Relaxed structures: amorphous SiO2/HfO2 with an oxide layer of 50% Ac and 50% Ga

Each slab has the added oxide between SiO2 below and HfO2 above. Learned potentials melted, quenched and relaxed it. DFT then relaxed only its middle, for up to 12 steps.

A slab (Ac4Ga4Hf24O108Si24), relaxed in r2SCAN:
164
Lattice="10.5 0 0 0 10.5 0 0 0 29" pbc="T T F"
O 3.771 7.743 5.155
O 9.585 5.311 5.259
O 9.933 0.17 5.434
O 9.465 2.635 5.382
O 1.26 6.575 5.433
O 5.697 9.625 5.436
O 1.648 9.165 5.533
O 7.476 1.032 5.796
O 9.752 8.157 5.812
O 6.062 6.858 5.927
Si 2.315 7.725 5.852
Si 5.131 8.196 5.942
Si 10.224 6.617 5.997
Si 9.016 1.282 6.15
O 4.958 1.707 6.133
Si 0.182 9.459 6.149
Si 9.757 3.975 6.187
Si 6.038 0.501 6.259
O 5.662 4.224 6.501
O 0.708 3.971 6.904
Si 4.71 3.021 7.071
O 3.136 3.356 7.099
Si 5.891 5.716 7.101
O 8.655 4.036 7.376
O 2.402 7.455 7.462
O 4.741 8.423 7.513
O 9.818 6.382 7.569
O 0.458 9.829 7.725
O 6.136 0.165 7.819
O 9.345 1.273 7.77
Si 1.774 3.389 7.969
O 4.539 5.926 7.992
O 7.151 5.95 8.09
Si 8.667 5.42 8.21
Si 3.788 7.325 8.269
O 1.317 1.88 8.4
Si 0.189 0.711 8.559
O 5.104 2.772 8.615
O 2.053 4.261 9.322
Si 6.421 10.193 9.332
O 7.634 9.181 9.464
O 9.268 5.19 9.694
O 3.394 7.843 9.74
O 10.107 7.868 9.921
O 6.885 1.122 9.976
Si 5.946 2.453 9.95
O 10.181 0.392 10.084
O 5.112 9.71 10.184
Ga 9.156 9.295 10.418
O 7.06 3.483 10.534
Si 9.981 6.416 10.55
Si 1.882 4.651 10.931
Si 3.896 8.903 10.878
O 4.707 2.244 10.967
O 0.953 5.97 10.971
O 5.862 5.834 11.394
Ac 9.424 2.513 11.58
O 1.087 3.454 11.648
O 2.855 9.991 11.566
O 3.262 5.235 11.696
O 8.9 6.439 11.77
O 4.283 7.839 12.042
Ga 6.716 4.416 12.097
Si 4.495 6.232 12.115
O 8.706 9.066 12.254
Si 4.93 2.024 12.546
O 6.042 0.931 12.871
Si 8.951 7.575 12.905
Si 2.732 0.18 13.075
O 5.368 3.487 13.129
O 8.174 4.041 13.118
O 3.462 1.652 13.164
O 10.354 7.403 13.638
O 1.24 0.448 13.687
O 9.251 1.139 13.691
O 4.947 6.119 13.755
O 7.56 7.328 13.818
O 3.563 9.699 14.015
Ac 7.253 10.167 14.31
Si 6.139 6.945 14.567
Si 10.412 0.504 14.66
O 5.609 8.342 15.102
Ga 0.437 7.823 15.318
O 10.043 9.528 15.259
Ac 4.396 4.012 15.389
Ac 8.499 4.228 15.499
O 6.459 5.932 15.791
Hf 3.947 9.434 15.883
O 10.255 1.467 16.004
O 6.484 2.856 15.968
O 2.242 8.066 15.969
O 2.491 5.234 16.149
O 9.96 6.388 16.082
O 5.683 0.212 16.218
O 2.917 0.535 16.474
Hf 2.779 6.555 17.447
Hf 6.283 1.604 17.547
O 4.413 8.119 17.623
O 4.425 2.817 17.727
O 8.319 2.787 17.721
O 4.68 5.507 17.715
O 7.96 5.343 17.776
O 8.174 7.849 17.842
Ga 9.663 6.533 17.882
Hf 9.782 1.421 17.971
Hf 6.387 6.589 18.006
O 1.147 2.372 18.079
O 0.93 7.298 18.118
O 7.831 0.345 18.237
Hf 2.996 1.363 18.215
O 4.884 0.452 18.76
O 10.158 10.144 18.853
O 2.614 5.102 19.079
O 10.018 5.075 19.086
O 2.509 10.191 19.209
Hf 8.058 4.009 19.337
Hf 4.555 4.141 19.308
Hf 8.238 9.171 19.288
Hf 1.092 3.872 19.436
Hf 1.058 8.775 19.436
Hf 4.398 9.147 19.39
O 6.34 2.761 19.637
O 6.307 5.335 19.619
O 6.3 8.185 19.656
O 9.748 2.592 19.86
O 2.928 2.698 19.923
O 2.88 7.808 19.902
O 9.735 7.893 19.961
O 1.061 3.838 21.501
O 4.567 3.837 21.495
O 8.065 3.838 21.498
O 1.066 9.089 21.511
O 4.568 9.09 21.511
O 8.07 9.092 21.513
O 1.065 1.311 21.699
O 4.566 1.31 21.698
O 8.066 1.311 21.706
O 1.067 6.563 21.699
O 4.567 6.563 21.695
O 8.066 6.566 21.7
Hf 2.816 2.427 21.982
Hf 6.316 2.426 21.983
Hf 9.815 2.429 21.987
Hf 2.817 7.68 21.992
Hf 6.317 7.681 21.991
Hf 9.817 7.681 21.993
Hf 1.066 5.092 23.085
Hf 4.566 5.09 23.08
Hf 8.064 5.09 23.084
Hf 1.066 10.345 23.094
Hf 4.565 10.345 23.095
Hf 8.066 10.343 23.098
O 2.816 0.994 23.516
O 6.313 0.992 23.519
O 9.817 0.994 23.52
O 2.817 3.799 23.451
O 6.315 3.796 23.452
O 9.812 3.798 23.459
O 2.818 6.239 23.513
O 6.314 6.238 23.513
O 9.816 6.239 23.513
O 6.317 9.048 23.467
O 2.816 9.051 23.465
O 9.819 9.051 23.469

A slab (Ac4Ga4Hf24O108Si24), relaxed in r2SCAN:
164
Lattice="10.5 0 0 0 10.5 0 0 0 29" pbc="T T F"
O 0.125 0.099 5.051
O 0.422 7.996 5.108
O 2.744 9.601 5.257
O 8.546 9.056 5.354
O 8.246 1.367 5.475
Si 1.164 9.407 5.516
O 8.871 6.288 5.618
O 7.656 3.997 5.659
Si 9.131 0.048 5.757
Si 9.46 7.758 5.838
O 4.395 0.877 6.207
O 6.388 6.367 6.194
O 4.925 8.612 6.272
Si 7.702 5.45 6.394
Si 3.871 9.848 6.442
Si 7.792 2.586 6.465
O 3.899 6.18 6.915
O 3.931 3.467 7.019
Si 5.206 7.167 6.955
O 6.352 2.299 7.118
O 1.158 9.436 7.128
Si 4.771 2.083 7.25
O 9.299 10.493 7.387
O 9.624 7.905 7.474
O 8.867 2.793 7.676
Si 3.706 4.853 7.85
Si 10.282 9.322 7.934
O 7.91 5.144 7.999
O 3.472 9.816 8.03
O 2.251 5.004 8.549
O 5.641 7.363 8.52
O 4.45 1.598 8.764
Si 8.786 3.986 8.787
O 10.227 4.596 9.062
O 4.761 5.019 9.115
Si 3.828 0.226 9.291
O 0.194 9.613 9.473
Si 1.107 5.156 9.692
Si 5.167 6.454 9.771
O 0.047 1.686 10
O 2.465 0.504 10.093
O 8.289 3.128 10.108
O 0.868 6.671 10.155
O 4.986 10.05 10.175
Si 0.889 0.331 10.308
O 3.931 7.147 10.616
Si 9.277 2.114 10.949
O 6.364 6.353 10.865
O 1.427 4.238 11.026
O 8.741 0.667 11.576
Si 5.257 9.917 11.748
Ga 0.407 7.13 11.847
O 0.723 0.025 11.91
O 9.644 8.451 11.938
O 6.416 8.798 11.99
Si 3.546 7.655 12.118
O 9.827 3.024 12.169
Si 6.446 7.195 12.243
Si 9.702 10.004 12.335
O 5.543 0.886 12.359
Si 0.546 4.088 12.395
O 3.903 9.227 12.357
O 2.101 7.361 12.669
O 0.023 5.583 12.841
O 4.859 6.847 12.995
O 7.603 6.745 13.183
O 1.313 3.517 13.698
Si 5.922 1.467 13.838
O 6.924 2.77 13.907
O 9.648 10.187 13.935
O 6.72 0.249 14.551
O 4.603 1.722 14.737
Ga 7.892 6.106 14.836
Si 4.721 6.664 14.772
O 8.757 4.473 14.914
Ac 1.213 1.271 14.993
O 3.463 5.714 15.105
Ga 8.446 0.195 15.221
Si 7.991 3.074 15.155
O 4.641 8.165 15.202
O 9.135 1.922 15.301
O 6.067 5.862 15.284
Ac 0.861 5.251 15.4
O 9.219 6.961 15.77
Ac 4.598 3.753 16.269
O 1.944 3.24 16.374
Ac 4.998 10.113 16.364
O 2.673 10.446 16.358
O 7.095 3.069 16.503
O 0.092 9.884 16.521
O 7.901 9.674 16.62
Ga 9.455 8.46 16.772
Hf 1.613 9.774 17.901
O 0.646 7.842 17.967
O 3.801 2.02 18.077
O 6.183 1.129 18.249
O 0.817 4.936 18.192
O 1.081 1.276 18.299
O 6.019 4.833 18.264
O 3.361 4.914 18.304
O 3.172 8.292 18.346
O 6.069 8.317 18.29
O 8.519 4.82 18.404
O 8.688 1.303 18.482
Hf 2.042 3.073 18.466
O 8.613 8.148 18.454
Hf 7.379 3.006 18.628
Hf 2.064 6.52 18.788
Hf 7.198 6.503 18.785
Hf 7.421 10.051 18.757
Hf 4.684 1.329 19.811
Hf 9.945 4.767 19.847
O 0.593 9.855 19.777
Hf 10.13 1.255 19.853
Hf 4.698 4.764 19.887
Hf 4.636 8.423 19.857
O 5.902 3.034 20.036
O 0.603 3.077 19.983
Hf 10.001 8.191 19.955
O 5.91 10.045 20.133
O 0.65 6.521 20.235
O 5.821 6.555 20.169
O 3.409 10.162 20.223
O 3.317 3.1 20.314
O 8.617 3.087 20.323
O 3.346 6.56 20.345
O 8.552 6.518 20.352
O 8.655 9.982 20.36
O 4.502 1.308 21.988
O 9.755 1.309 22
O 4.503 4.815 21.993
O 9.754 4.812 22.001
O 4.502 8.308 21.99
O 9.755 8.306 22
O 1.976 1.308 22.186
O 7.227 1.309 22.19
O 1.973 4.812 22.18
O 7.228 4.81 22.19
O 1.972 8.305 22.186
O 7.226 8.31 22.192
Hf 3.092 3.061 22.468
Hf 8.345 3.059 22.48
Hf 3.093 6.559 22.473
Hf 8.345 6.561 22.484
Hf 3.09 10.057 22.47
Hf 8.343 10.059 22.482
Hf 0.51 1.307 23.581
Hf 5.753 1.308 23.574
Hf 0.511 4.808 23.581
Hf 5.756 4.809 23.578
Hf 0.508 8.306 23.584
Hf 5.752 8.309 23.578
O 4.46 3.06 23.942
O 4.459 10.06 23.943
O 1.657 3.061 23.997
O 6.901 3.059 24.002
O 9.714 3.059 23.955
O 1.657 6.554 24.004
O 4.458 6.568 23.951
O 6.9 6.557 24.006
O 9.712 6.565 23.96
O 1.658 10.056 24.003
O 6.901 10.06 24.006
O 9.716 10.061 23.953

A slab (Ac4Ga4Hf24O108Si24), relaxed in r2SCAN:
164
Lattice="10.5 0 0 0 10.5 0 0 0 29" pbc="T T F"
O 7.008 1.477 5.137
O 7.602 4.289 5.17
O 7.91 9.407 5.223
O 3.692 1.853 5.338
O 3.615 4.779 5.438
O 8.846 6.849 5.396
O 2.352 7.379 5.513
O 5.194 10.15 5.542
O 0.074 8.82 5.746
O 2.514 9.981 5.84
Si 6.789 10.482 5.782
Si 7.038 2.917 5.907
Si 9.007 8.393 5.949
Si 7.943 5.652 6.043
Si 3.836 0.393 6.092
Si 3.943 3.288 6.092
Si 1.629 8.667 6.234
Si 2.973 6.073 6.261
O 5.534 3.272 6.448
O 6.534 6.389 6.355
O 1.665 5.462 7.012
O 8.116 2.613 7.073
O 2.869 3.189 7.322
O 4.109 6.675 7.267
O 8.678 5.124 7.407
O 6.96 10.434 7.403
O 8.649 8.45 7.547
O 0.127 3.354 7.626
O 3.984 0.674 7.697
Si 5.672 6.67 7.686
Si 1.584 4.051 7.79
Si 9.042 3.619 7.921
O 1.655 8.47 7.86
Si 7.398 9.168 8.323
O 6.181 8.06 8.382
O 5.913 5.393 8.654
Si 3.414 0.715 9.294
O 1.841 4.456 9.34
Si 2.111 8.527 9.429
O 8.828 3.426 9.48
O 3.635 7.905 9.556
O 2.281 10.114 9.61
O 2.5 2.022 9.658
O 7.78 9.756 9.725
O 4.408 3.717 9.871
Si 5.5 4.856 10.111
Si 2.848 3.525 10.2
O 4.471 0.621 10.552
O 1.155 7.919 10.613
O 9.823 0.556 10.768
Si 7.999 3.161 10.81
Si 4.588 7.661 10.839
Si 8.311 0.199 10.907
O 6.741 4.187 10.91
O 7.437 1.632 10.979
O 4.838 6.054 10.97
O 6.039 8.324 11.109
O 2.447 3.632 11.719
O 3.723 8.328 12.026
Ac 0.781 1.829 12.053
O 8.966 3.4 12.076
Si 4.308 0.729 12.24
Si 0.728 7.606 12.205
O 9.97 6.602 12.326
O 7.918 9.848 12.261
Si 6.504 9.049 12.497
O 2.804 0.333 12.713
O 4.731 2.178 12.834
O 5.461 10.231 12.887
O 1.962 6.787 12.98
Ga 9.585 4.971 13.12
O 0.544 8.969 13.106
Si 3.321 7.582 13.377
O 0.49 3.988 13.749
O 6.795 7.988 13.684
Ac 6.926 2.571 13.834
O 4.407 6.487 13.774
O 7.934 5.14 13.866
Ac 3.252 4.205 14.007
Ga 1.652 10.041 14.271
O 1.018 1.286 14.356
O 3.152 8.672 14.605
O 5.601 4.237 14.741
Hf 6.328 6.094 14.666
O 8.586 0.71 14.865
Ac 8.732 8.803 15.182
Ga 0.728 2.904 15.328
O 2.31 3.418 15.923
O 0.825 9.61 15.945
O 9.557 2.904 15.994
Si 8.697 1.588 16.207
Ga 3.515 7.628 16.167
O 4.935 6.5 16.256
O 7.438 6.665 16.283
O 1.948 6.76 16.29
O 6.797 9.641 16.349
O 7.162 2.146 16.454
O 9.365 0.756 17.498
O 9.793 8.065 17.707
O 4.32 8.485 17.671
O 4.686 1.257 17.804
O 10.376 4.95 17.788
Hf 0.922 6.589 17.919
Hf 6.214 6.598 17.873
Hf 0.543 9.888 17.853
Hf 5.855 9.986 17.939
Hf 6.156 2.703 18.129
O 5.422 4.606 18.064
O 1.836 0.601 18.612
O 6.898 8.4 18.8
O 1.666 8.45 18.768
O 7.925 3.169 18.91
O 6.993 0.825 19
O 2.567 6.14 19.032
O 7.834 6.065 19.05
O 2.596 3.179 19.266
Hf 9.281 4.62 19.334
Hf 3.411 1.391 19.396
Hf 3.839 4.635 19.429
Hf 8.748 7.933 19.432
Hf 8.858 1.328 19.468
Hf 3.482 8.085 19.491
O 9.761 9.909 19.765
O 10.209 6.494 19.943
O 4.918 6.569 19.858
O 4.498 9.904 19.874
O 10.148 2.838 19.981
O 5.051 2.864 19.952
O 3.66 1.186 21.566
O 8.91 1.169 21.565
O 3.661 4.68 21.559
O 8.91 4.67 21.56
O 3.66 8.189 21.563
O 8.91 8.173 21.563
O 0.94 1.18 21.761
O 6.19 1.177 21.759
O 0.939 4.677 21.761
O 6.189 4.677 21.755
O 0.937 8.182 21.763
O 6.189 8.181 21.757
Hf 5.074 2.928 22.044
Hf 10.325 2.927 22.047
Hf 5.078 6.429 22.041
Hf 10.327 6.426 22.046
Hf 5.073 9.93 22.048
Hf 10.323 9.929 22.05
Hf 7.659 1.172 23.15
Hf 2.415 4.68 23.148
Hf 7.662 4.672 23.145
Hf 2.412 8.183 23.149
Hf 7.661 8.173 23.148
Hf 2.41 1.182 23.153
O 3.708 2.935 23.521
O 8.954 2.921 23.518
O 3.711 6.432 23.513
O 8.959 6.417 23.518
O 3.706 9.934 23.523
O 8.954 9.918 23.524
O 1.265 2.932 23.577
O 6.513 2.926 23.572
O 1.27 6.432 23.572
O 6.517 6.426 23.569
O 1.263 9.934 23.579
O 6.512 9.925 23.576

A slab (Ac4Ga4Hf24O108Si24), relaxed in r2SCAN:
164
Lattice="10.5 0 0 0 10.5 0 0 0 29" pbc="T T F"
O 0.666 5.363 5.128
O 9.705 2.914 5.21
O 2.442 7.147 5.498
O 10.183 0.298 5.637
O 4.953 0.424 5.569
O 7.594 1.298 5.648
O 0.193 8.203 5.734
O 2.316 9.972 5.735
Si 10.303 4.247 5.944
Si 9.18 1.547 5.987
O 4.221 5.457 5.976
Si 0.956 6.766 5.951
O 5.508 2.968 6.104
O 6.653 5.391 6.242
O 4.506 8.368 6.197
Si 0.749 9.684 6.2
Si 6.073 1.426 6.251
Si 3.874 9.891 6.271
O 9.153 5.271 6.402
Si 3.725 6.947 6.434
Si 5.353 4.503 6.621
Si 7.882 5.614 7.247
O 0.578 3.699 7.265
O 9.308 1.839 7.585
O 0.909 6.389 7.551
O 6.154 0.969 7.816
O 0.769 9.697 7.833
O 3.804 10.355 7.836
O 7.91 7.113 7.898
O 3.369 6.848 8.03
O 5.13 4.514 8.242
Si 10.492 2.656 8.36
O 7.689 4.542 8.468
O 1.204 1.643 8.738
Si 2.011 6.292 8.736
Si 4.909 0.551 8.785
Si 1.029 0.08 9.163
Si 6.303 4.77 9.335
O 4.335 1.912 9.448
O 2.396 4.818 9.353
O 9.81 3.393 9.619
Si 8.032 6.957 9.572
O 9.307 6.002 10.008
O 6.581 6.233 9.982
O 1.451 7.108 10.033
O 2.354 10.137 10.011
O 5.41 10.105 9.987
O 10.27 10.468 10.16
O 8.032 8.379 10.314
O 5.902 3.832 10.584
Si 9.755 4.569 10.739
Si 4.759 2.695 10.783
Si 2.356 4.513 10.959
O 0.79 4.463 11.34
O 3.383 3.32 11.367
Si 5.422 0.007 11.557
Si 2.495 9.912 11.613
O 5.63 1.642 11.709
Si 1.727 7.039 11.657
Si 10.168 0.239 11.782
O 2.85 5.823 11.817
Si 7.96 8.689 11.93
O 8.807 4.494 12.034
O 2.588 8.353 11.971
O 9.48 1.587 12.171
O 6.623 9.671 12.215
O 3.942 10.377 12.174
O 1.232 0.111 12.313
O 9.306 9.462 12.339
O 0.439 7.006 12.641
O 7.761 7.325 12.732
Ac 7.666 2.41 13.434
Hf 9.2 5.807 13.713
Ac 5.418 6.65 13.675
Ga 0.83 8.044 14.338
O 5.429 3.77 14.508
O 7.436 5.449 14.518
O 2.495 7.382 14.567
O 10.063 4.371 14.708
O 8.043 0.24 14.797
O 5.455 1.151 14.837
O 0.519 9.738 14.905
O 5.925 8.542 15.047
O 9.857 7.166 15.119
Si 4.788 2.551 15.396
Ga 6.44 10.267 15.523
O 3.226 2.382 15.624
O 7.994 3.104 15.601
Ga 9.516 10.385 15.803
O 5.157 6.152 15.995
O 10.309 1.525 16.218
Hf 6.789 4.575 16.302
Ac 2.179 0.379 16.491
Hf 9.806 3.44 16.51
Ac 2.659 6.425 16.67
O 5.531 2.933 16.856
Hf 5.907 7.77 16.984
O 7.563 6.621 17.075
O 0.23 5.385 17.194
Hf 9.55 7.228 17.201
O 3.86 8.931 17.151
O 8.946 9.303 17.268
O 0.927 8.2 17.351
O 6.413 9.829 17.379
O 8.157 4.027 17.801
O 0.749 3.137 18.185
O 4.157 4.651 18.159
O 3.884 0.993 18.556
O 1.026 0.204 18.697
O 4.963 7.305 18.735
Hf 4.892 2.722 18.793
Hf 4.351 9.569 18.997
Hf 7.812 10.324 18.98
O 6.605 1.681 19.052
O 10.043 6.861 19.149
O 9.027 1.502 19.192
Hf 0.652 5.076 19.239
O 2.2 6.584 19.189
Hf 0.786 8.603 19.332
Ga 7.847 3.115 19.483
Hf 0.399 1.813 19.584
Hf 4.006 5.8 19.7
O 6.027 4.078 19.925
O 2.658 9.167 19.949
O 9.459 9.421 19.915
O 6.173 9.537 19.907
O 9.602 3.95 20.007
O 2.453 4.208 20.02
O 0.776 2.647 21.578
O 4.279 2.644 21.573
O 7.777 2.648 21.572
O 0.785 7.897 21.559
O 4.279 7.896 21.57
O 7.778 7.898 21.563
O 0.784 5.172 21.762
O 4.282 5.172 21.763
O 7.782 5.175 21.761
O 0.782 10.427 21.756
O 4.283 10.423 21.769
O 7.78 10.425 21.764
Hf 2.531 9.309 22.048
Hf 9.531 9.313 22.042
Hf 2.532 4.056 22.056
Hf 6.032 4.058 22.052
Hf 9.53 4.06 22.057
Hf 6.032 9.31 22.054
Hf 0.784 6.649 23.146
Hf 7.783 6.648 23.148
Hf 0.781 1.392 23.157
Hf 4.282 1.395 23.158
Hf 7.782 1.397 23.156
Hf 4.283 6.643 23.153
O 2.531 2.689 23.532
O 6.029 2.689 23.527
O 9.525 2.692 23.534
O 2.526 7.941 23.523
O 6.035 7.938 23.526
O 9.533 7.943 23.513
O 2.528 0.246 23.577
O 6.034 0.247 23.584
O 9.534 0.248 23.574
O 2.534 5.498 23.578
O 6.033 5.497 23.576
O 9.533 5.503 23.576

A slab (Ac4Ga4Hf24O108Si24), relaxed in r2SCAN:
164
Lattice="10.5 0 0 0 10.5 0 0 0 30" pbc="T T F"
O 9.567 7.525 5.506
O 6.724 8.22 5.485
O 1.742 6.793 5.962
O 4.538 7.1 6.006
Si 8.147 7.855 6.274
Si 5.357 8.448 6.423
Si 0.199 6.823 6.485
O 7.968 3.675 6.655
O 10.166 5.298 6.734
Si 3.17 6.574 6.734
O 4.016 9.436 6.765
O 6.979 1.038 6.947
O 5.403 3.307 6.935
O 3.407 5.007 6.986
O 7.877 6.436 7.119
O 8.493 9.266 7.056
Si 6.842 2.643 7.283
Si 8.683 5.002 7.34
O 6.141 8.973 7.78
Si 7.304 10.127 7.768
Si 4.506 4.257 7.902
O 0.11 7.643 7.886
O 3.148 7.397 8.139
Si 3.329 9.028 8.214
O 1.824 9.548 8.463
O 5.345 5.358 8.815
O 6.963 2.756 8.893
O 3.683 3.305 8.913
O 8.854 4.557 8.914
Si 0.592 8.653 9.05
O 7.638 0.006 9.294
O 9.391 1.949 9.54
O 4.172 9.455 9.53
O 10.077 9.801 9.534
Si 8.345 3.196 9.604
Si 9.006 0.432 10.009
Si 5.534 5.737 10.376
O 4.878 7.169 10.42
O 0.997 7.827 10.384
Si 3.406 3.758 10.454
O 2.081 4.569 10.716
Si 4.496 8.632 10.925
O 7.024 5.896 11.006
O 7.879 3.274 11.138
O 4.718 4.553 11.108
O 3.348 2.494 11.499
O 9.27 7.217 11.486
O 8.456 0.73 11.582
O 5.827 1.54 11.727
O 5.811 9.184 11.707
Si 0.301 7.686 11.853
Si 7.347 1.973 11.952
O 3.344 8.187 12.058
Si 8.025 6.432 12.162
O 3.541 0.134 12.331
Si 4.317 1.553 12.42
O 0.447 9.176 12.619
O 0.805 6.626 12.947
Ac 1.906 4.302 13.067
O 8.448 5.17 13.122
O 7.384 7.564 13.124
Si 6.327 8.802 13.209
Ga 2.157 9.834 13.191
O 7.615 2.521 13.474
O 10.14 3.008 13.486
Si 3.654 7.556 13.594
Si 8.763 3.729 13.813
O 3.472 6.016 13.804
O 4.439 2.046 13.927
O 6.925 10.073 13.986
O 5.087 8.182 14.052
Ac 9.346 0.409 14.209
O 2.579 8.486 14.439
O 1.456 0.515 14.455
O 0.876 5.014 15.204
O 8.604 3.957 15.449
Ac 0.622 7.346 15.366
Ac 5.679 1.038 15.733
O 2.081 2.709 15.784
O 9.558 9.123 15.843
Si 1.608 1.145 15.954
O 7.943 1.435 16.029
O 8.399 6.771 16.048
O 0.054 1.236 16.442
Si 1.455 4.098 16.375
Ga 7.645 5.23 16.355
Ga 8.076 8.466 16.656
Ga 9.181 2.487 16.85
O 2.666 0.319 16.897
O 6.547 9.417 16.938
O 2.696 4.855 17.055
O 6.299 4.494 17.194
O 0.168 3.837 17.353
O 5.215 1.05 18.529
O 8.628 3.1 18.527
O 8.448 8.459 18.557
O 1.152 8.784 18.607
O 1.049 6.105 18.823
Hf 2.732 10.068 18.847
O 8.242 0.516 18.875
O 0.988 0.782 18.935
O 8.212 5.684 18.93
O 4.693 6.252 18.888
O 4.52 9.065 18.867
Hf 6.447 9.898 18.887
Hf 2.941 5.071 18.979
Hf 10.042 4.607 19.221
Hf 6.203 4.807 19.154
Hf 9.933 9.889 19.152
O 4.376 3.696 19.393
O 1.62 3.692 19.634
Hf 4.919 1.975 20.271
Hf 8.232 2.003 20.278
Hf 8.206 7.232 20.304
Hf 1.16 7.433 20.35
O 6.614 3.222 20.364
Hf 4.601 7.61 20.371
O 6.515 8.474 20.355
Hf 1.074 2.023 20.453
O 3.026 1.012 20.566
O 9.914 8.527 20.614
O 2.79 8.674 20.555
O 9.872 3.22 20.686
O 6.475 0.694 20.814
O 9.903 0.679 20.848
O 6.458 6.024 20.835
O 9.956 5.992 20.837
O 2.91 6.123 20.808
O 1.195 1.914 22.486
O 4.707 1.915 22.483
O 8.2 1.921 22.483
O 1.204 7.163 22.478
O 4.699 7.166 22.481
O 8.199 7.168 22.478
O 1.201 4.634 22.674
O 4.7 4.636 22.671
O 8.2 4.641 22.678
O 1.198 9.886 22.675
O 4.699 9.888 22.68
O 8.199 9.891 22.674
Hf 2.949 0.5 22.966
Hf 6.449 0.506 22.968
Hf 9.949 0.506 22.967
Hf 2.95 5.752 22.961
Hf 6.449 5.755 22.961
Hf 9.951 5.753 22.961
Hf 1.199 3.167 24.069
Hf 4.701 3.169 24.065
Hf 8.2 3.168 24.07
Hf 1.198 8.414 24.064
Hf 4.699 8.415 24.067
Hf 8.198 8.418 24.063
O 2.952 1.872 24.436
O 6.454 1.874 24.443
O 9.947 1.873 24.444
O 2.95 7.119 24.436
O 6.448 7.123 24.435
O 9.952 7.122 24.432
O 2.95 4.314 24.491
O 6.447 4.317 24.49
O 9.951 4.316 24.493
O 2.946 9.562 24.494
O 6.449 9.564 24.493
O 9.947 9.563 24.491

A slab (Ac4Ga4Hf24O108Si24), relaxed in r2SCAN:
164
Lattice="10.5 0 0 0 10.5 0 0 0 29" pbc="T T F"
O 8.241 4.316 5.086
O 5.349 4.508 5.218
O 0.232 5.026 5.205
O 10.277 2.437 5.607
O 2.716 5.594 5.619
O 0.695 7.567 5.675
Si 9.689 3.949 5.791
Si 6.854 4.629 5.9
O 0.072 10.287 5.854
O 8.18 1.117 6.047
Si 1.188 6.043 6.022
O 2.595 9.152 6.034
Si 3.985 4.705 6.144
O 5.634 1.477 6.267
Si 0.996 9.025 6.342
Si 9.772 1.103 6.405
O 3.477 3.138 6.382
O 6.851 6.189 6.41
O 5.046 8.304 6.847
Si 7.044 1.832 6.962
Si 4.295 1.884 7.079
O 6.988 3.467 7.052
Si 3.743 9.258 7.183
Si 5.669 6.847 7.349
O 3.729 0.395 7.397
O 9.613 4.097 7.418
O 4.532 5.652 7.394
O 0.929 5.877 7.633
O 0.747 9.041 7.953
O 9.845 1.242 8.057
O 7.288 1.22 8.458
O 4.702 2.615 8.464
Si 10.188 5.199 8.457
O 3.22 8.6 8.576
O 8.946 6.193 8.741
O 6.398 7.083 8.775
Si 8.731 1.187 9.204
Si 1.719 8.482 9.183
O 7.142 4.522 9.405
O 2.954 4.433 9.52
Si 7.496 6.132 9.511
O 1.75 6.976 9.796
Si 4.016 3.244 9.88
O 0.371 4.785 9.885
O 8.902 2.59 10.06
O 8.723 10.404 10.153
Si 1.883 5.424 10.295
Si 7.503 3.321 10.404
O 1.355 9.507 10.356
O 3.306 2.014 10.693
O 6.519 2.012 10.651
O 5.002 3.979 11.01
O 7.43 6.546 11.038
Si 8.776 10.058 11.744
O 7.502 4.041 11.883
O 2.041 5.369 11.879
O 8.584 8.523 12.027
Si 1.114 9.685 11.951
O 4.869 0.453 12.144
Si 6.27 1.258 12.051
O 10.239 0.027 12.225
Si 3.395 1.303 12.171
O 2.344 0.124 12.44
Si 5.915 3.974 12.377
O 7.495 0.316 12.454
Si 7.616 7.284 12.521
O 1.032 8.239 12.627
Ac 10.211 4.734 12.842
O 6.062 2.478 13.131
O 6.226 7.836 13.114
O 3.452 2.349 13.364
O 8.521 6.314 13.408
O 5.274 4.798 13.557
O 0.323 2.627 13.742
Ac 3.329 6.461 13.993
Ga 0.39 7.867 14.343
O 0.841 6.059 14.541
Ac 5.607 9.65 14.661
O 8.696 1.192 14.834
Hf 4.583 3.139 14.873
Si 9.907 2.232 14.978
O 2.065 8.433 15.004
O 9.502 8.794 15.037
O 9.407 3.776 15.449
O 3.275 4.48 15.407
O 4.9 1.317 15.711
O 4.691 7.919 15.934
O 6.299 3.462 16.053
O 0.189 1.374 16.218
Hf 9.178 10.243 16.245
O 7.107 10.373 16.404
O 6.941 6.293 16.617
Hf 7.932 4.571 16.671
Ac 1.162 4.587 16.765
Ga 2.106 8.448 16.793
Hf 6.318 1.64 17.181
Ga 1.669 0.747 17.34
O 0.545 9.57 17.287
O 3.091 9.93 17.358
O 8.227 2.544 17.526
O 2.091 6.76 17.478
O 2.283 2.436 17.565
Hf 5.669 7.415 17.592
O 9.427 5.585 17.672
O 4.487 5.918 18.116
O 4.842 2.743 18.184
O 8.778 9.656 18.285
O 5.516 9.434 18.488
Ga 5.399 4.424 18.667
O 7.192 4.553 18.799
O 6.934 1.128 19.244
O 1.972 4.527 19.159
O 7.13 7.516 19.163
O 1.683 0.491 19.297
Hf 0.156 9.543 19.34
Hf 3.102 2.674 19.4
Hf 8.624 6.119 19.419
Hf 2.805 6.351 19.396
Hf 3.487 9.661 19.401
Hf 8.479 2.479 19.52
O 1.804 8.308 19.486
Hf 7.237 9.593 19.516
O 4.156 0.935 20.03
O 9.62 0.901 19.994
O 9.424 4.26 20.027
O 4.241 7.796 19.978
O 9.677 7.805 20.005
O 4.271 4.316 20.09
O 2.989 2.61 21.623
O 8.238 2.603 21.624
O 2.988 6.104 21.623
O 8.238 6.107 21.623
O 2.987 9.603 21.622
O 8.237 9.606 21.624
O 0.268 2.604 21.819
O 5.517 2.604 21.821
O 0.266 6.1 21.82
O 5.517 6.106 21.818
O 0.264 9.603 21.82
O 5.518 9.605 21.82
Hf 4.405 0.854 22.104
Hf 9.653 0.854 22.106
Hf 4.403 4.355 22.106
Hf 9.653 4.352 22.107
Hf 4.403 7.856 22.105
Hf 9.652 7.852 22.105
Hf 1.741 2.604 23.209
Hf 6.99 2.604 23.21
Hf 1.74 6.101 23.21
Hf 6.989 6.105 23.209
Hf 1.739 9.602 23.207
Hf 6.991 9.604 23.211
O 0.596 0.854 23.633
O 3.037 0.856 23.575
O 5.845 0.854 23.635
O 8.288 0.857 23.581
O 0.594 4.352 23.636
O 3.037 4.357 23.582
O 5.843 4.356 23.633
O 8.284 4.355 23.578
O 0.596 7.852 23.63
O 3.038 7.854 23.58
O 5.846 7.857 23.632
O 8.288 7.855 23.582
